Relaxed point defects in Ti6AlC4 (Cmcm)

Each is one defect in a periodic cell, named by the atoms that it adds and removes. Nearby atoms may have rearranged, and its site needn't be the most stable one. Unless it was free, the lattice is the bulk crystal's, which may come from another functional.

Cu in place of one Ti atom (Al10C40CuTi59), relaxed in r2SCAN:
110
Lattice="-7.7926 -5.1905 0 0 -10.381 0 0 -20.762 16.4307" pbc="T T T"
Ti -6.234 -10.374 0.003
Ti -3.129 -10.381 0.012
Ti -4.664 -5.191 0.012
Ti -1.559 -5.184 0.003
C -4.675 -11.821 0.653
C -1.557 -11.813 0.666
C -6.236 -6.623 0.666
C -3.118 -6.631 0.653
C 0 -6.634 0.661
Ti -6.234 -13.215 1.262
Ti -3.108 -13.223 1.28
Ti -4.685 -8.032 1.28
Ti -1.558 -8.024 1.262
Ti 0 -2.828 1.28
C -4.677 -14.636 2.001
C -6.231 -9.436 1.993
C -3.115 -9.446 2.001
C 0 -9.427 1.992
C -1.561 -4.246 1.993
Ti -6.244 -15.906 2.417
Ti -4.708 -10.772 2.413
Ti -1.548 -10.715 2.417
Ti -3.085 -5.582 2.413
Ti 0 -5.527 2.395
Ti -6.2 -19.348 4.108
Al -4.698 -17.224 4.108
Ti -4.604 -14.156 4.108
Ti -1.593 -14.157 4.108
Al -6.361 -12.163 4.108
Al 0 -12.09 4.108
Al -3.094 -12.033 4.108
Cu 0 -9.182 4.108
Ti -3.188 -8.966 4.108
Al -1.432 -6.972 4.108
Ti -3.085 -15.963 5.802
Ti -6.244 -15.906 5.798
Ti 0 -15.908 5.82
Ti -4.708 -10.772 5.802
Ti -1.548 -10.715 5.798
C -6.231 -19.817 6.223
C -3.115 -19.827 6.214
C -4.677 -14.636 6.214
C -1.561 -14.627 6.223
C 0 -9.427 6.224
Ti -4.685 -18.413 6.935
Ti -3.108 -13.223 6.935
Ti 0 -13.209 6.936
Ti -1.558 -18.405 6.953
Ti -6.234 -13.215 6.953
C -6.236 -17.004 7.55
C -1.557 -11.813 7.55
C -4.675 -22.202 7.562
C -3.118 -17.012 7.562
C 0 -17.015 7.555
Ti -6.234 -20.755 8.212
Ti -3.129 -20.762 8.203
Ti 0 -20.765 8.22
Ti -4.664 -15.572 8.203
Ti -1.559 -15.565 8.212
C -6.234 -24.503 8.866
C -4.677 -19.317 8.859
C -1.559 -19.312 8.866
C -3.116 -14.127 8.859
C 0 -14.121 8.86
Ti -4.672 -23.107 9.483
Ti -1.557 -23.102 9.475
Ti -6.236 -17.911 9.475
Ti -3.121 -17.916 9.483
Ti 0 -17.913 9.492
C -6.235 -21.697 10.201
C -3.117 -21.698 10.197
C 0 -21.692 10.19
C -4.675 -16.507 10.197
C -1.557 -16.506 10.201
Ti -6.228 -25.59 10.612
Ti -3.114 -25.588 10.606
Ti -4.679 -20.397 10.606
Ti -1.565 -20.399 10.612
Ti 0 -15.205 10.606
Al -6.237 -29.474 12.323
Ti -4.68 -27.357 12.323
Al -4.671 -24.283 12.323
Al -1.556 -24.284 12.323
Ti -6.234 -22.168 12.323
Ti -3.113 -22.166 12.323
Ti 0 -22.163 12.323
Al -3.122 -19.093 12.323
Al 0 -19.094 12.323
Ti -1.558 -16.977 12.323
Ti -4.679 -30.778 14.04
Ti -6.228 -25.59 14.035
Ti -3.114 -25.588 14.04
Ti 0 -25.586 14.04
Ti -1.565 -20.399 14.035
C -6.235 -32.078 14.445
C -4.675 -26.888 14.449
C -1.557 -26.887 14.445
C -3.117 -21.698 14.449
C 0 -21.692 14.456
Ti -6.236 -28.292 15.171
Ti -3.121 -28.297 15.163
Ti 0 -28.294 15.154
Ti -4.672 -23.107 15.163
Ti -1.557 -23.102 15.171
C -4.677 -29.698 15.787
C -1.559 -29.693 15.78
C -6.234 -24.503 15.78
C -3.116 -24.508 15.787
C 0 -24.502 15.786
Ti 0 -20.765 16.426

Cu in place of one Al atom (Al9C40CuTi60), relaxed in r2SCAN:
110
Lattice="-7.7926 -5.1905 0 0 -10.381 0 0 -20.762 16.4307" pbc="T T T"
Ti -6.234 -10.384 0.004
Ti -3.11 -10.385 0.016
Ti 0 -10.387 0.015
Ti -4.683 -5.195 0.016
Ti -1.558 -5.194 0.004
C -4.678 -11.822 0.662
C -1.56 -11.826 0.662
C -6.232 -6.635 0.662
C -3.114 -6.632 0.662
C 0 -6.634 0.659
Ti -6.235 -13.23 1.282
Ti -3.124 -13.22 1.274
Ti -4.669 -8.03 1.274
Ti -1.557 -8.04 1.282
Ti 0 -2.846 1.265
C -4.681 -14.64 1.996
C 0 -9.451 2.004
C -6.238 -9.429 1.994
C -3.111 -9.45 1.996
C -1.555 -4.238 1.994
Ti -6.258 -15.961 2.433
Ti -1.535 -10.77 2.433
Ti -4.686 -10.723 2.403
Ti -3.107 -5.532 2.403
Ti 0 -5.546 2.404
Ti -6.307 -19.27 4.108
Al -4.638 -17.243 4.108
Ti -4.702 -14.172 4.108
Ti -1.486 -14.079 4.108
Al -3.155 -12.052 4.108
Al -6.225 -12.039 4.108
Cu 0 -12.024 4.108
Ti -3.091 -8.981 4.108
Ti 0 -8.942 4.108
Al -1.568 -6.848 4.108
Ti -6.258 -15.961 5.783
Ti -3.107 -15.913 5.812
Ti 0 -15.927 5.811
Ti -1.535 -10.77 5.783
Ti -4.686 -10.723 5.812
C -6.238 -19.81 6.221
C -3.111 -19.83 6.22
C -4.681 -14.64 6.22
C -1.555 -14.619 6.221
C 0 -9.451 6.211
Ti -4.669 -18.411 6.942
Ti -1.557 -18.421 6.933
Ti -6.235 -13.23 6.933
Ti -3.124 -13.22 6.942
Ti 0 -13.227 6.95
C -4.678 -22.203 7.554
C -6.232 -17.016 7.554
C -3.114 -17.013 7.554
C 0 -17.015 7.556
C -1.56 -11.826 7.554
Ti -6.234 -20.765 8.211
Ti -3.11 -20.766 8.199
Ti -4.683 -15.576 8.199
Ti -1.558 -15.575 8.211
Ti 0 -10.387 8.2
C -6.235 -24.513 8.856
C -4.674 -19.32 8.859
C -1.558 -19.323 8.856
C -3.119 -14.13 8.859
C 0 -14.13 8.862
Ti -4.678 -23.112 9.478
Ti -1.561 -23.111 9.484
Ti -6.232 -17.92 9.484
Ti -3.115 -17.921 9.478
Ti 0 -17.921 9.477
C -6.233 -21.703 10.198
C -3.117 -21.704 10.197
C 0 -21.704 10.197
C -4.676 -16.514 10.197
C -1.559 -16.513 10.198
Ti -6.235 -25.593 10.603
Ti -3.12 -25.594 10.605
Ti -4.673 -20.404 10.605
Ti -1.557 -20.403 10.603
Ti 0 -15.216 10.613
Al -6.231 -29.48 12.323
Ti -4.674 -27.362 12.323
Al -4.676 -24.293 12.323
Al -1.562 -24.29 12.323
Ti -6.233 -22.175 12.323
Ti -3.119 -22.172 12.323
Ti 0 -22.173 12.323
Al -3.116 -19.102 12.323
Al 0 -19.102 12.323
Ti -1.56 -16.984 12.323
Ti -4.673 -30.785 14.041
Ti -6.235 -25.593 14.043
Ti -3.12 -25.594 14.041
Ti 0 -25.597 14.033
Ti -1.557 -20.403 14.043
C -6.233 -32.084 14.448
C -4.676 -26.895 14.45
C -1.559 -26.894 14.448
C -3.117 -21.704 14.45
C 0 -21.704 14.449
Ti -6.232 -28.301 15.162
Ti -3.115 -28.302 15.168
Ti 0 -28.302 15.169
Ti -4.678 -23.112 15.168
Ti -1.561 -23.111 15.162
C -4.674 -29.701 15.787
C -1.558 -29.704 15.79
C -6.235 -24.513 15.79
C -3.119 -24.511 15.787
C 0 -24.511 15.784

Cu in place of one C atom (Al10C39CuTi60), relaxed in r2SCAN:
110
Lattice="-7.7926 -5.1905 0 0 -10.381 0 0 -20.762 16.4307" pbc="T T T"
C -1.534 -11.756 0.648
C -4.608 -11.742 0.587
C -6.254 -6.566 0.647
C -3.181 -6.552 0.587
C -7.79 -11.861 0.66
Ti -5.971 -13.114 1.103
Ti -1.817 -7.923 1.103
Ti -3.052 -13.181 1.252
Ti -7.791 -7.983 1.271
Ti -4.737 -7.99 1.252
C -4.651 -14.565 1.953
C -6.235 -9.406 1.974
C -3.137 -9.375 1.953
C -1.553 -4.215 1.974
Ti -6.202 -15.865 2.399
Cu -7.791 -13.464 2.437
Ti -7.791 -10.708 2.358
Ti -4.66 -10.698 2.376
Ti -1.586 -10.674 2.398
Ti -3.128 -5.507 2.376
Ti -6.247 -19.362 4.119
Al -7.79 -17.208 4.067
Al -4.68 -17.245 4.066
Ti -4.683 -14.182 4.129
Ti -1.542 -14.171 4.119
Al -6.27 -12.09 4.055
Al -3.108 -12.054 4.065
Ti -3.104 -8.991 4.129
Al -1.519 -6.899 4.055
Ti -7.791 -14.285 4.501
Ti -7.79 -21.18 5.831
Ti -3.103 -15.991 5.817
Ti -4.685 -10.8 5.817
Ti -6.207 -16.022 5.88
Ti -1.581 -10.832 5.88
C -6.234 -19.876 6.228
C -3.127 -19.883 6.242
C -4.661 -14.692 6.242
C -1.554 -14.685 6.228
C -7.79 -14.746 6.404
Ti -7.79 -18.477 6.967
Ti -4.67 -18.476 6.961
Ti -1.565 -18.473 6.996
Ti -6.223 -13.283 6.996
Ti -3.117 -13.285 6.961
C -7.79 -22.257 7.584
C -4.676 -22.259 7.572
C -6.227 -17.083 7.604
C -3.112 -17.068 7.572
C -1.561 -11.893 7.604
Ti -6.234 -20.816 8.225
Ti -3.128 -20.817 8.236
Ti -4.659 -15.627 8.237
Ti -1.554 -15.626 8.225
Ti -7.79 -26.03 8.279
C -6.223 -24.56 8.896
C -7.79 -19.37 8.874
C -4.675 -19.37 8.875
C -1.564 -19.369 8.896
C -3.112 -14.179 8.875
Ti -7.79 -23.155 9.51
Ti -4.672 -23.156 9.503
Ti -1.559 -23.164 9.511
Ti -6.229 -17.973 9.511
Ti -3.116 -17.965 9.503
C -7.79 -26.946 10.24
C -6.232 -21.744 10.209
C -3.119 -21.744 10.213
C -4.669 -16.554 10.213
C -1.556 -16.553 10.209
Ti -6.227 -25.635 10.63
Ti -3.11 -25.633 10.618
Ti -7.79 -20.444 10.614
Ti -4.678 -20.443 10.618
Ti -1.561 -20.445 10.63
Al -6.239 -29.49 12.3
Ti -7.79 -27.379 12.347
Ti -4.681 -27.379 12.327
Al -7.79 -24.288 12.295
Al -4.665 -24.287 12.29
Al -1.55 -24.299 12.3
Ti -6.235 -22.184 12.331
Ti -3.107 -22.189 12.328
Al -3.123 -19.096 12.29
Ti -1.553 -16.994 12.331
Ti -7.79 -30.766 14.023
Ti -4.675 -30.759 14.007
Ti -6.219 -25.569 13.99
Ti -3.113 -25.568 14.007
Ti -1.569 -20.379 13.99
C -6.232 -32.053 14.424
C -7.79 -26.862 14.438
C -4.682 -26.867 14.419
C -1.556 -26.862 14.424
C -3.106 -21.676 14.419
Ti -7.79 -33.476 15.144
Ti -6.245 -28.265 15.141
Ti -3.168 -28.267 15.079
Ti -4.62 -23.076 15.079
Ti -1.543 -23.074 15.141
C -4.698 -29.669 15.748
C -1.572 -29.659 15.726
C -6.216 -24.469 15.726
C -3.09 -24.478 15.748
C -7.79 -29.679 15.77
Ti -7.791 -25.96 16.348
Ti -6.22 -31.078 16.399
Ti -3.107 -31.098 16.393
Ti -4.682 -25.908 16.393
Ti -1.569 -25.887 16.399

One Ti vacancy (Al10C40Ti59), relaxed in r2SCAN:
109
Lattice="-7.7926 -5.1905 0 0 -10.381 0 0 -20.762 16.4307" pbc="T T T"
Ti -6.227 -10.392 0.032
Ti -3.126 -10.385 0.022
Ti -4.666 -5.194 0.008
Ti -1.545 -5.192 0.021
C -7.786 -11.832 0.685
C -4.669 -11.821 0.679
C -1.548 -11.821 0.675
C -6.232 -6.63 0.676
C -3.122 -6.628 0.661
Ti -6.24 -13.243 1.202
Ti -3.104 -13.213 1.285
Ti -7.785 -8.036 1.293
Ti -4.682 -8.028 1.288
Ti -1.565 -8.025 1.261
C -7.785 -14.607 1.959
C -4.693 -14.594 2.015
C -6.225 -9.469 2.044
C -3.114 -9.451 2.002
C -1.537 -4.273 2
Ti -6.25 -15.893 2.429
Ti -1.53 -10.706 2.413
Ti -3.114 -5.539 2.403
Ti -7.774 -10.764 2.46
Ti -4.674 -10.767 2.461
Ti -6.199 -19.271 4.108
Al -4.657 -17.202 4.108
Al -7.749 -14.168 4.108
Ti -1.528 -14.194 4.108
Ti -4.69 -14.061 4.108
Al -3.032 -12.056 4.108
Al -0.023 -12.074 4.108
Ti -3.184 -8.972 4.108
Al -1.599 -6.888 4.108
Ti -7.774 -21.145 5.757
Ti -6.25 -15.893 5.788
Ti -3.114 -15.92 5.814
Ti -4.674 -10.767 5.756
Ti -1.53 -10.706 5.804
C -6.225 -19.85 6.173
C -3.114 -19.832 6.215
C -1.537 -14.654 6.217
C -4.693 -14.594 6.202
C -7.785 -14.607 6.258
Ti -7.785 -18.417 6.924
Ti -4.682 -18.409 6.929
Ti -3.104 -13.213 6.932
Ti -1.565 -18.406 6.956
Ti -6.24 -13.243 7.015
C -7.786 -22.213 7.532
C -4.669 -22.202 7.538
C -6.232 -17.011 7.541
C -1.548 -11.821 7.542
C -3.122 -17.009 7.556
Ti -6.227 -20.773 8.185
Ti -3.126 -20.766 8.195
Ti -7.789 -15.591 8.226
Ti -4.666 -15.575 8.209
Ti -1.545 -15.573 8.196
C -7.786 -19.324 8.845
C -4.676 -19.324 8.846
C -6.229 -24.51 8.867
C -1.563 -19.317 8.865
C -3.109 -14.128 8.852
Ti -4.662 -23.106 9.485
Ti -1.552 -23.111 9.469
Ti -6.231 -17.92 9.465
Ti -3.12 -17.919 9.479
Ti -0.005 -17.915 9.499
C -7.791 -26.893 10.192
C -6.231 -21.704 10.194
C -3.115 -21.703 10.193
C -4.67 -16.512 10.197
C -1.553 -16.511 10.194
Ti -6.227 -25.598 10.618
Ti -3.108 -25.591 10.599
Ti -7.785 -20.4 10.595
Ti -4.678 -20.402 10.596
Ti -1.563 -20.405 10.608
Al -6.231 -29.483 12.324
Ti -4.671 -27.361 12.324
Al -4.663 -24.289 12.324
Al -1.551 -24.296 12.324
Ti -6.23 -22.17 12.324
Ti -3.111 -22.171 12.324
Ti 0.001 -22.174 12.324
Al -3.12 -19.103 12.324
Al -0.002 -19.097 12.324
Ti -1.558 -16.977 12.324
Ti -6.227 -25.598 14.03
Ti -3.108 -25.591 14.048
Ti -1.563 -20.405 14.04
Ti -7.785 -30.78 14.052
Ti -4.678 -30.783 14.051
C -6.231 -32.085 14.454
C -7.791 -26.893 14.455
C -4.67 -26.893 14.451
C -1.553 -26.892 14.453
C -3.115 -21.703 14.455
Ti -0.005 -28.296 15.149
Ti -6.231 -28.301 15.182
Ti -3.12 -28.3 15.169
Ti -4.662 -23.106 15.162
Ti -1.552 -23.111 15.178
C -7.786 -29.705 15.803
C -4.676 -29.705 15.802
C -1.563 -29.698 15.783
C -6.229 -24.51 15.781
C -3.109 -24.509 15.796
Ti -7.789 -25.972 16.422
